Relaxed structures: amorphous Si71Al17Ge12 oxide

A learned potential made each cell by melting and quenching, and DFT then relaxed it at 0 K.

A cell of the glass, with its volume free (Al6Ge4O65Si24), relaxed in r2SCAN+rVV10:
99
Lattice="11.298 0 0 0 11.298 0 0 0 11.298" pbc="T T T"
O 7.398 3.46 0.027
Si 1.892 2.853 0.055
Si 6.73 2.038 0.166
Ge 8.728 10.856 0.199
Si 3.034 7.647 0.433
O 4.474 6.862 0.619
O 8.384 5.717 0.662
O 3.242 9.23 0.743
Si 4.464 10.322 0.708
O 5.261 2.252 0.789
O 0.083 5.287 0.774
Si 0.351 0.23 0.93
O 7.626 0.838 0.913
O 1.218 1.615 0.892
O 2.371 4.122 0.98
O 8.517 9.37 1.006
O 10.001 0.544 1.051
O 5.801 9.568 1.097
O 2.063 6.844 1.479
Si 1.476 5.344 1.617
O 4.149 0.196 1.807
O 6.046 4.906 1.861
Si 5.179 6.296 1.925
Al 7.119 8.892 1.929
Si 7.517 5.646 1.997
O 6.69 7.124 2.069
Si 4.669 1.693 2.189
O 0.574 10.669 2.319
O 8.756 2.912 2.429
Al 9.097 1.212 2.599
O 3.317 2.449 2.811
O 5.847 2.019 3.21
O 1.313 5.02 3.192
O 4.195 6.324 3.191
O 8.331 5.298 3.33
O 10.644 1.325 3.433
O 7.314 9.097 3.603
O 8.175 0.262 3.726
Si 8.963 3.828 3.716
Si 0.244 0.075 3.827
O 1.752 0.485 4.309
Ge 2.622 1.951 4.317
O 10.456 3.962 4.255
O 5.638 11.032 4.329
Si 7.198 10.467 4.385
Al 6.261 2.904 4.596
Si 0.581 4.638 4.562
O 5.416 4.338 4.818
Ge 4.532 5.788 4.832
O 8.026 3.161 4.905
O 1.579 3.253 5.186
O 10.873 10.64 5.168
O 3.919 1.607 5.417
O 5.353 7.165 5.508
Si 5.131 0.554 5.629
O 0.409 5.743 5.654
O 3.151 5.466 5.866
O 6.332 1.689 5.981
O 7.36 10.148 6.006
O 0.014 1.583 6.256
Si 10.479 0.225 6.534
Al 8.028 2.19 6.5
O 8.99 0.793 6.679
O 4.881 10.659 6.697
Si 1.005 2.67 6.791
O 6.913 5.864 7.095
Si 5.776 6.986 7.077
Si 6.286 9.944 7.2
Al 11.27 5.555 7.373
O 9.541 5.726 7.438
Si 3.137 5.684 7.495
O 2.163 1.901 7.588
O 8.05 3.495 7.599
O 0.409 3.889 7.552
O 6.234 8.409 7.643
Si 8.132 5.09 7.846
O 1.703 6.443 7.825
O 4.427 6.573 7.897
O 11.01 10.895 7.953
O 3.361 4.268 8.291
O 4.647 1.463 8.41
O 6.497 10.759 8.577
Ge 3.329 2.565 8.696
Al 1.09 7.323 9.301
O 0.07 8.708 9.27
Si 5.513 0.468 9.376
O 7.725 5.365 9.424
Si 10.896 10.226 9.443
O 0.01 5.919 9.476
O 9.327 10.565 9.891
O 6.628 1.454 9.987
O 0.851 3.486 10.297
O 2.479 7.427 10.267
O 3.081 2.305 10.406
O 9.717 4.03 10.428
O 4.634 10.992 10.507
Si 11.146 4.725 10.55
Si 8.274 4.645 10.732
O 0.462 10.835 10.749

A cell of the glass, with its volume free (Al6Ge4O65Si24), relaxed in r2SCAN+rVV10:
99
Lattice="11.3722 0 0 0 11.3722 0 0 0 11.3722" pbc="T T T"
O 2.343 1.036 0.003
Si 6.022 1.77 0.033
Ge 0.595 1.281 0.052
Ge 3.541 2.229 0.094
O 3.049 3.875 0.146
Si 11.319 7.312 0.108
O 0.061 11.042 0.355
O 6.812 3.041 0.587
O 10.24 6.226 0.588
Al 6.145 8.994 1.021
O 1.122 7.673 1.159
O 9.272 4.009 1.279
O 4.856 1.594 1.37
O 0.173 2.305 1.391
O 4.261 5.764 1.356
O 6.972 10.316 1.674
O 8.483 1.203 1.755
Ge 8.065 2.93 1.825
O 6.023 7.649 2.036
Si 4.656 6.907 2.426
O 3.476 8.019 2.369
Si 1.88 8.301 2.457
O 1.726 9.928 2.509
Si 7.759 11.362 2.565
O 1.913 1.203 2.98
Si 0.525 2.04 2.955
Al 4.942 1.15 3.186
O 3.973 11.144 3.307
O 7.508 3.311 3.404
Si 2.374 11.068 3.444
O 6.638 0.779 3.528
O 8.849 10.729 3.562
O 10.76 1.188 3.703
O 0.735 3.465 3.673
O 10.523 5.66 3.676
O 1.304 7.667 3.789
O 4.804 6.179 3.863
Si 11.146 4.461 4.519
Al 11.27 7.008 4.468
Si 9.743 0.279 4.555
Al 7.089 2.199 4.671
O 5.038 2.288 4.661
O 1.932 10.89 4.997
O 10.172 8.099 5.163
O 8.689 1.34 5.306
O 10.164 3.642 5.429
Si 4.949 6.488 5.441
O 0.768 5.5 5.489
O 10.521 10.738 5.591
O 5.59 7.921 5.715
O 2.888 3.722 5.849
Si 4.048 2.587 6.016
O 4.127 10.052 6.017
O 5.87 5.339 6.13
O 3.455 6.481 6.097
O 7.413 3.19 6.218
Si 10.398 9.233 6.266
Si 2.896 11.026 6.296
O 3.363 1.204 6.408
Al 9.164 2.712 6.437
Ge 2.267 5.273 6.423
Si 5.382 9.252 6.631
O 6.687 10.156 6.55
O 0.466 8.848 6.938
Si 6.314 4.1 7.052
O 5.043 3.099 7.19
O 9.305 9.347 7.395
O 2.189 10.646 7.692
Al 7.877 10.189 7.811
O 9.907 2.756 7.958
O 1.866 5.51 8.108
O 4.989 8.82 8.162
Si 1.292 9.4 8.203
O 8.017 0.492 8.345
O 6.943 4.509 8.473
O 2.206 8.16 8.726
O 7.311 9.368 9.233
Si 1.967 6.657 9.282
O 6.327 6.922 9.309
O 0.31 9.992 9.339
Si 5.99 8.516 9.414
Si 10.147 2.795 9.523
Si 6.669 5.446 9.795
Si 8.269 0.596 9.917
O 0.161 2 9.906
O 0.589 6.716 10.118
O 10.209 4.282 10.156
O 8.935 2.033 10.3
O 4.844 2.051 10.319
O 3.153 6.24 10.304
O 9.282 10.799 10.368
O 5.35 4.846 10.522
Si 10.698 10.106 10.613
O 6.901 0.567 10.841
O 7.949 5.441 10.778
O 5.387 8.836 10.889
O 10.451 8.648 11.224
Si 3.969 5.231 11.252
Si 9.398 4.992 11.368

A cell of the glass, with its volume free (Al6Ge4O67Si25), relaxed in r2SCAN+rVV10:
102
Lattice="11.4679 0 0 0 11.4679 0 0 0 11.4679" pbc="T T T"
O 7.556 4.624 0.286
O 10.207 3.317 0.405
O 3.852 2.51 0.714
Al 9.26 4.71 0.673
O 0.417 6.195 0.732
O 10.19 9.983 0.687
O 6.016 9.453 1.526
O 5.48 0.516 1.632
O 2.784 6.881 1.838
Si 1.136 6.989 1.945
O 0.654 8.494 1.914
Si 4.626 1.856 1.98
Al 10.57 9.187 2.166
O 9.499 5.104 2.331
O 5.77 2.92 2.412
O 5.166 5.486 2.487
Si 5.344 10.576 2.461
O 3.73 10.379 2.611
O 9.332 8.249 3.019
Ge 3.975 6.618 3.052
O 3.613 1.424 3.21
Si 5.917 4.248 3.286
O 0.726 6.192 3.3
O 1.372 0.023 3.549
Si 3.007 11.42 3.657
O 7.411 4.52 3.757
Si 9.045 4.619 3.777
O 10.734 9.97 3.859
O 6.134 10.619 3.856
O 4.613 7.838 4.036
O 9.679 3.177 4.257
O 2.92 5.659 4.527
Si 9.53 8.899 4.479
O 4.992 3.988 4.591
Si 0.224 11.089 4.641
Si 1.433 6.559 4.7
O 1.845 8.087 4.735
O 10.66 0.824 4.881
O 9.45 5.606 4.989
O 8.386 9.877 5.033
O 3.344 10.785 5.103
Si 6.795 10.157 5.259
Si 9.923 2.132 5.454
Si 4.079 4.876 5.536
O 10.125 7.968 5.663
Al 2.329 9.484 5.693
Al 4.9 7.753 5.781
O 0.497 6.045 5.897
O 6.17 8.868 5.936
O 0.832 10.371 5.936
O 8.493 1.795 6.133
Si 10.345 6.387 6.075
O 4.877 6.063 6.224
O 6.631 11.428 6.259
O 3.304 3.777 6.443
O 10.897 2.637 6.655
O 3.421 8.409 6.722
Si 7.357 1.142 7.043
O 6.218 2.334 7.385
O 9.996 5.983 7.574
Si 2.753 3.94 7.933
Si 0.042 2.418 8.119
O 1.282 3.457 8.208
O 2.964 5.488 8.285
O 5.427 7.931 8.427
O 7.87 0.652 8.484
O 0.672 0.947 8.481
Ge 3.792 8.51 8.456
O 3.45 10.206 8.599
Ge 5.345 2.251 8.849
Al 8.983 5.763 8.933
O 3.718 3.055 9.006
O 7.905 7.12 9
O 7.948 4.352 9.125
O 10.43 2.766 9.263
O 5.088 0.66 9.396
Si 6.421 7.246 9.533
O 9.566 10.16 9.589
O 0.896 6.02 9.699
Si 2.509 6.072 9.735
O 2.962 7.635 9.72
Si 3.903 11.118 9.863
Si 1.031 0.395 9.988
O 5.862 5.762 9.973
Ge 8.391 11.378 9.966
O 0.623 10.322 10.207
O 2.623 0.521 10.298
O 5.768 3.258 10.298
Si 6.896 4.537 10.312
O 10.91 8.056 10.471
O 9.853 5.712 10.609
Si 10.683 9.637 10.664
Si 10.322 2.181 10.803
O 3.129 5.083 10.847
Si 11.265 6.529 10.752
O 7.083 10.701 10.849
O 9.016 1.216 10.908
Al 3.973 3.6 10.885
O 6.336 8.148 10.858
O 4.542 10.109 10.935
O 0.229 1.328 11.032
Si 6.036 9.617 11.395

A cell of the glass, with its volume free (Al6Ge4O65Si24), relaxed in r2SCAN+rVV10:
99
Lattice="11.2124 0 0 0 11.2124 0 0 0 11.2124" pbc="T T T"
O 1.157 2.196 0.103
O 2.956 4.763 0.062
Si 11.016 3.061 0.31
O 4.509 6.926 0.298
O 5.573 4.519 0.363
O 10.156 9.987 0.585
O 3.475 10.735 0.723
O 0.692 6.16 1.119
Si 8.231 6.076 1.19
O 7.005 7.105 1.201
O 6.47 2.31 1.408
Si 5.446 7.482 1.48
O 5.403 9.08 1.518
Si 6.318 3.892 1.637
O 7.765 0 1.725
O 10.751 3.66 1.774
O 7.771 4.642 1.805
Al 9.249 10.459 1.915
O 9.424 6.792 2.032
Si 4.33 10.202 2.019
Si 11.028 6.834 2.213
Si 6.658 0.986 2.325
O 5.247 0.24 2.547
O 0.356 8.248 2.694
O 4.936 6.782 2.857
O 5.504 4.181 3.013
O 3.31 9.539 3.003
Si 11.143 3.983 3.308
O 9.923 10.18 3.438
O 1.428 3.454 3.457
O 11.127 5.734 3.601
O 7.3 1.582 3.708
Si 4.934 5.49 3.806
Si 11.083 9.196 3.973
O 10.039 3.508 4.319
O 3.48 5.037 4.375
O 3.701 2.113 4.543
Ge 2.689 3.512 4.674
Al 2.825 9.506 4.657
O 1.103 9.871 4.68
O 10.374 8.004 4.89
O 5.942 5.835 5.031
Si 10.813 6.494 5.161
Ge 7.098 1.98 5.345
O 3.879 10.707 5.324
O 3.014 7.934 5.394
Si 4.087 0.999 5.712
O 7.408 3.764 5.68
O 9.515 5.763 5.84
Al 9.31 3.853 5.851
O 5.711 1.287 6.034
O 8.721 1.817 6.044
O 0.949 6.332 5.969
O 1.838 3.616 6.193
Si 6.394 4.981 6.316
O 0.059 1.178 6.416
Si 2.274 7.145 6.55
O 9.408 10.552 6.777
Si 9.764 0.888 6.93
O 3.24 1.346 7.028
O 5.115 4.292 6.994
Ge 0.666 2.699 7.081
O 10.44 3.661 7.148
O 3.187 6.017 7.254
O 7.313 5.713 7.357
Al 8.791 6.575 7.386
O 8.471 8.239 7.452
O 1.707 8.198 7.665
Si 8.55 9.744 7.918
O 7.125 10.545 8.034
Si 4.018 4.91 8.068
O 9.533 1.37 8.465
Al 3.769 2.013 8.507
O 9.877 5.978 8.598
O 5.452 1.779 8.732
O 1.054 2.286 8.737
O 3.249 3.64 8.653
Ge 6.348 0.397 9.184
O 4.755 5.593 9.334
Si 1.703 8.22 9.28
O 9.294 9.932 9.349
O 8.69 3.662 9.461
O 2.924 0.828 9.765
Si 8.847 2.063 9.753
Si 9.582 4.99 9.786
O 1.923 6.727 9.783
O 2.812 9.334 9.753
O 0.272 8.654 9.901
O 0.394 0.001 9.973
Si 1.317 1.292 9.955
O 5.181 10.548 9.956
O 7.587 1.165 10.173
Si 10.612 9.945 10.269
Si 3.626 10.57 10.356
O 11.082 4.415 10.491
Si 4.386 5.415 10.905
Al 1.472 5.566 10.93
O 8.834 5.821 10.939
O 9.816 2.086 11.075

A cell of the glass, with its volume free (Al6Ge4O67Si25), relaxed in r2SCAN+rVV10:
102
Lattice="11.5488 0 0 0 11.5488 0 0 0 11.5488" pbc="T T T"
Si 7.067 2.731 0.014
O 7.668 1.231 0.17
O 1.016 8.662 0.729
O 5.102 5.15 0.81
O 5.755 8.178 0.806
Si 2.635 2.988 0.995
O 10.265 11.548 1.144
O 9.724 4.785 1.23
Al 4.748 6.716 1.319
O 1.661 1.759 1.446
O 2.079 4.404 1.421
O 3.22 7.388 1.361
O 6.821 3.126 1.567
O 4.049 2.618 1.761
Ge 5.273 3.818 1.915
Si 1.795 7.873 1.943
O 9.788 2.345 2.268
Si 10.32 0.859 2.497
O 0.915 6.701 2.533
Si 9.999 3.94 2.591
Al 5.91 8.675 2.566
O 7.547 9.32 2.643
Al 1.319 5.052 2.861
O 2.728 11.424 2.943
Si 1.712 1.124 2.95
O 5.685 6.927 3
O 11.432 4.146 3.2
O 2.121 8.92 3.156
O 4.697 9.683 3.185
O 0.171 0.664 3.251
O 9.218 0.157 3.549
O 5.318 4.362 3.551
O 8.851 4.425 3.631
Si 3.178 10.039 3.619
Ge 8.012 10.562 3.676
O 2.191 2.127 4.083
O 2.38 4.756 4.211
Si 5.684 5.751 4.232
Si 2.51 3.407 5.044
O 7.053 5.525 5.073
O 7.078 10.675 5.098
Si 8.514 4.766 5.154
O 4.538 6.201 5.266
O 3.086 10.194 5.252
O 3.949 3.162 5.731
O 9.424 5.898 5.862
O 5.604 8.423 5.903
O 8.443 8.384 5.856
O 8.748 3.413 6.033
O 1.398 3.336 6.248
Ge 7.028 9.304 6.249
Si 4.592 7.265 6.459
O 10.915 1.713 6.59
Si 9.271 7.238 6.724
O 3.164 7.963 6.717
Si 2.737 9.538 6.669
O 8.322 1.016 6.854
Si 9.408 2.247 6.964
O 10.721 7.784 7.014
O 5.347 1.056 7.133
Al 4.91 2.847 7.07
Si 0.89 2.124 7.175
O 1.236 9.612 7.19
O 2.035 0.978 7.337
O 5.994 4.081 7.581
Ge 6.911 0.413 7.672
O 6.948 10.191 7.725
O 5.134 6.625 7.82
O 3.664 10.29 7.843
Al 0.258 8.522 8.024
O 8.449 7.047 8.106
Al 3.568 0.748 8.175
O 9.51 2.722 8.516
O 3.975 2.476 8.587
Si 5.576 5.267 8.59
O 0.591 2.712 8.671
O 6.997 0.681 9.369
Si 10.792 2.764 9.539
O 4.354 4.784 9.546
Si 3.758 10.087 9.548
O 6.781 5.682 9.565
Si 7.976 6.745 9.622
O 0.21 8.284 9.694
O 3.907 0.106 9.796
O 4.983 9.104 9.936
Si 4.246 3.233 10.031
O 2.463 9.401 10.168
O 7.414 8.119 10.258
O 10.721 4.118 10.406
O 9.154 10.999 10.401
O 10.747 1.524 10.573
O 9.111 6.156 10.593
Si 7.657 0.011 10.679
O 5.669 2.794 10.716
O 0.231 10.662 10.735
Si 0.968 9.215 10.78
O 8.191 3.686 10.925
Si 6.228 8.934 10.947
O 2.974 2.939 10.953
Si 10.519 0.028 11.094
Si 9.437 4.69 11.208
O 6.764 10.39 11.36
